Relaxed structures from a DFT study of a stack of monoclinic ZrO2(010) between TiN(001) electrodes with 5.5 more O per nm²

They can include metastable forms and reference structures, such as a clean host or a free molecule. Learned potentials proposed many of the starting structures, and made any amorphous part.

A periodic cell (N60O124Ti60Zr56), relaxed in r2SCAN:
300
Lattice="10.6607 0 0 3.6445 10.1684 0 0.5174 -0.2549 30.6042" pbc="T T T"
Ti 5.837 7.705 0.011
N 11.25 2.258 0.12
N 11.96 6.403 0.144
Ti 9.874 6.658 0.061
N 6.124 9.849 0.112
N 8.937 0.421 0.2
N 4.841 1.315 0.153
N 7.216 3.038 0.164
N 3.055 3.894 0.2
N 5.412 5.626 0.196
N 7.846 7.241 0.234
N 3.682 8.14 0.199
N 10.229 8.945 0.23
N 9.571 4.697 0.253
Ti 11.326 2.154 2.14
N 0.366 0.085 2.228
Ti 8.979 0.499 2.201
N 6.885 0.922 2.202
Ti 4.8 1.349 2.184
N 2.737 1.765 2.203
N 9.264 2.591 2.204
Ti 7.208 3.021 2.222
N 5.121 3.468 2.176
Ti 3.041 3.834 2.228
N 11.658 4.292 2.176
N 7.502 5.144 2.228
N 3.37 6.024 2.19
N 9.905 6.822 2.219
N 5.764 7.722 2.2
Ti 3.689 8.192 2.218
N 12.282 8.539 2.2
N 8.151 9.389 2.169
Ti 6.059 9.886 2.179
Ti 9.585 4.671 2.259
Ti 5.424 5.584 2.263
Ti 11.976 6.417 2.252
Ti 7.838 7.254 2.276
Ti 10.231 8.981 2.267
Ti 6.888 0.921 4.349
N 4.81 1.34 4.32
Ti 2.741 1.753 4.335
N 11.342 2.183 4.324
Ti 9.279 2.595 4.345
N 7.203 3.033 4.33
Ti 5.12 3.453 4.331
N 3.059 3.879 4.332
Ti 11.668 4.275 4.309
Ti 7.509 5.14 4.349
N 5.441 5.59 4.341
Ti 3.372 6.011 4.311
N 11.969 6.414 4.337
Ti 9.9 6.83 4.347
Ti 5.753 7.724 4.323
N 3.687 8.134 4.349
N 10.211 8.963 4.348
Ti 8.141 9.402 4.291
N 6.07 9.825 4.324
Ti 0.354 0.092 4.376
N 8.952 0.499 4.351
N 9.589 4.71 4.352
N 7.827 7.271 4.359
Ti 12.283 8.556 4.36
Ti 4.8 1.305 6.449
N 2.752 1.759 6.449
Ti 7.23 3.024 6.429
Ti 9.601 4.675 6.446
Ti 5.428 5.62 6.43
Ti 11.992 6.392 6.429
Ti 7.81 7.307 6.441
Ti 10.178 8.983 6.44
N 8.132 9.392 6.45
N 0.337 0.08 6.511
Ti 8.946 0.538 6.468
N 6.882 0.92 6.488
Ti 11.346 2.202 6.494
N 9.282 2.601 6.487
N 5.142 3.464 6.452
Ti 3.049 3.884 6.451
N 11.665 4.296 6.498
N 7.519 5.155 6.466
N 3.374 6.01 6.487
N 9.895 6.828 6.49
N 5.747 7.714 6.491
Ti 3.692 8.11 6.456
N 12.274 8.556 6.499
Ti 6.078 9.821 6.488
N 4.857 1.416 8.416
N 3.124 3.851 8.438
N 5.47 5.57 8.428
N 11.959 6.467 8.424
N 5.959 9.832 8.442
N 11.388 2.165 8.477
N 7.221 3.03 8.516
N 9.57 4.684 8.47
N 7.853 7.274 8.516
N 10.179 8.945 8.476
N 8.919 0.553 8.602
Ti 5.155 3.478 8.584
N 3.663 8.112 8.584
Ti 0.31 0.15 8.745
Ti 6.888 0.971 8.692
Ti 7.462 5.166 8.731
Ti 9.931 6.728 8.656
Ti 12.242 8.499 8.685
Ti 5.707 7.749 8.803
Ti 3.34 5.998 8.921
Ti 2.893 1.628 9.03
Ti 11.755 4.247 8.971
Ti 9.314 2.697 9.06
Ti 8.278 9.19 9.074
O 3.708 0.386 10.286
O 2.086 5.163 10.34
O 5.09 3.395 10.532
O 10.657 3.561 10.479
O 7.466 5.066 10.55
O 10.14 6.258 10.516
O 6.088 8.123 10.532
O 10.729 0.544 10.633
O 6.784 0.826 10.602
O 4.321 6.114 10.584
O 12.003 8.593 10.572
O 2.462 2.507 10.668
O 8.916 8.615 10.766
O 8.547 2.524 10.946
Zr 8.775 0.287 11.504
Zr 3.535 4.414 11.555
Zr 9.134 4.652 11.573
Zr 6.412 2.517 11.869
Zr 11.54 2.16 11.966
Zr 10.587 7.606 11.983
Zr 7.838 9.806 12.008
Zr 5.233 7.213 12.134
O 4.898 1.307 12.829
O 9.093 6.284 12.846
O 3.654 6.068 12.932
O 10.051 1.1 12.991
O 12.049 8.884 13.046
O 2.175 0.949 13.101
O 2.268 3.572 13.065
O 10.343 3.635 13.103
O 4.99 3.706 13.123
O 7.672 3.717 13.104
O 4.152 8.589 13.147
O 7.474 1.124 13.151
O 6.734 8.592 13.173
O 9.395 8.828 13.247
O 11.636 6.335 13.304
O 6.388 6.168 13.398
Zr 13.303 7.409 14.086
Zr 3.589 2.301 14.153
Zr 8.926 2.343 14.188
Zr 8.033 7.306 14.238
Zr 6.223 4.547 14.632
Zr 11.574 4.642 14.582
Zr 5.345 9.625 14.578
Zr 10.741 9.713 14.64
O 3.441 0.573 15.28
O 8.724 0.659 15.404
O 2.531 5.722 15.363
O 7.891 5.663 15.417
O 2.139 3.203 15.679
O 4.785 3.199 15.668
O 7.467 3.174 15.731
O 10.151 3.248 15.668
O 3.902 8.303 15.674
O 6.566 8.293 15.741
O 9.254 8.289 15.723
O 11.908 8.321 15.695
O 0.775 0.634 15.972
O 6.07 0.643 16
O 5.244 5.684 16.044
O 10.571 5.717 16.014
Zr 3.542 4.614 16.754
Zr 8.907 4.587 16.809
Zr 8.021 9.68 16.771
Zr 13.374 9.686 16.766
Zr 6.182 2.313 17.229
Zr 11.533 2.316 17.2
Zr 5.318 7.394 17.221
Zr 10.66 7.407 17.217
O 4.46 1.232 17.917
O 9.822 1.239 17.927
O 3.604 6.318 17.926
O 8.961 6.312 17.945
O 2.293 3.701 18.249
O 4.961 3.704 18.329
O 7.629 3.697 18.285
O 10.303 3.704 18.326
O 4.108 8.797 18.33
O 6.773 8.783 18.27
O 9.437 8.797 18.339
O 12.106 8.786 18.25
O 1.807 1.226 18.651
O 7.13 1.226 18.667
O 6.273 6.314 18.68
O 11.606 6.318 18.678
Zr 3.52 2.315 19.377
Zr 8.863 2.303 19.383
Zr 8 7.396 19.389
Zr 13.332 7.401 19.384
Zr 6.233 4.595 19.83
Zr 11.563 4.601 19.823
Zr 5.381 9.681 19.826
Zr 10.707 9.677 19.828
O 3.466 0.588 20.523
O 8.793 0.588 20.526
O 2.636 5.669 20.522
O 7.962 5.667 20.529
O 2.13 3.206 20.932
O 4.795 3.199 20.872
O 10.118 3.206 20.865
O 3.946 8.284 20.874
O 6.604 8.286 20.94
O 9.273 8.281 20.878
O 11.938 8.285 20.929
O 7.462 3.207 20.965
O 0.78 0.601 21.264
O 6.135 0.583 21.289
O 5.304 5.664 21.304
O 10.624 5.667 21.295
Zr 3.573 4.588 21.995
Zr 8.9 4.586 22.009
Zr 8.04 9.67 21.994
Zr 13.383 9.68 21.987
Zr 6.189 2.32 22.435
Zr 11.511 2.333 22.425
Zr 5.343 7.387 22.447
Zr 10.663 7.395 22.424
O 4.483 1.214 23.139
O 3.615 6.304 23.147
O 8.935 6.316 23.144
O 9.8 1.222 23.179
O 2.304 3.717 23.487
O 7.654 3.706 23.543
O 10.309 3.716 23.532
O 4.09 8.772 23.522
O 6.764 8.765 23.482
O 9.429 8.777 23.532
O 12.093 8.79 23.464
O 4.979 3.695 23.553
O 1.82 1.227 23.805
O 7.154 1.26 23.88
O 6.263 6.294 23.929
O 11.626 6.309 23.878
Zr 3.519 2.302 24.579
Zr 8.89 2.325 24.639
Zr 7.972 7.363 24.606
Zr 13.305 7.369 24.586
Zr 5.312 9.722 25.014
Zr 10.677 9.709 24.972
Zr 6.273 4.56 25.102
Zr 11.598 4.618 25.076
O 3.336 0.609 25.733
O 7.92 5.714 25.83
O 8.641 0.695 25.877
O 2.617 5.681 25.874
O 3.843 8.299 26.049
O 4.828 3.128 26.082
O 2.186 3.168 26.135
O 10.212 3.275 26.052
O 9.201 8.283 26.088
O 11.888 8.38 26.088
O 6.492 8.337 26.186
O 5.88 0.536 26.338
O 11.247 0.67 26.309
O 7.523 3.235 26.307
O 10.569 5.835 26.408
O 5.198 5.601 26.468
Zr 7.898 9.651 27.207
Zr 13.315 9.672 27.239
Zr 3.608 4.419 27.277
Zr 9.077 4.669 27.272
Zr 5.122 7.335 27.523
Zr 6.213 2.115 27.556
Zr 11.56 2.254 27.633
Zr 10.587 7.642 27.593
O 4.431 1.134 28.376
O 4.205 8.925 28.466
O 10.03 3.313 28.581
O 2.06 3.789 28.632
O 12.26 8.384 28.64
O 2.083 0.812 28.667
O 7.438 0.964 28.691
O 10.21 0.979 28.696
O 5.282 3.512 28.709
O 3.897 5.993 28.668
O 9.147 8.788 28.67
O 7.772 4.834 28.771
O 10.144 6.164 28.82
O 6.577 7.61 28.797
Ti 0.76 -0.111 29.96
Ti 3.36 1.236 30.048
Ti 9.799 2.4 30.257
Ti 7.391 0.766 30.487
Ti 12.299 4.013 30.523
Ti 7.963 4.889 30.53
Ti 12.68 8.303 30.548
Ti 5.522 3.339 30.579
Ti 3.89 5.897 30.573
Ti 8.812 9.019 30.589
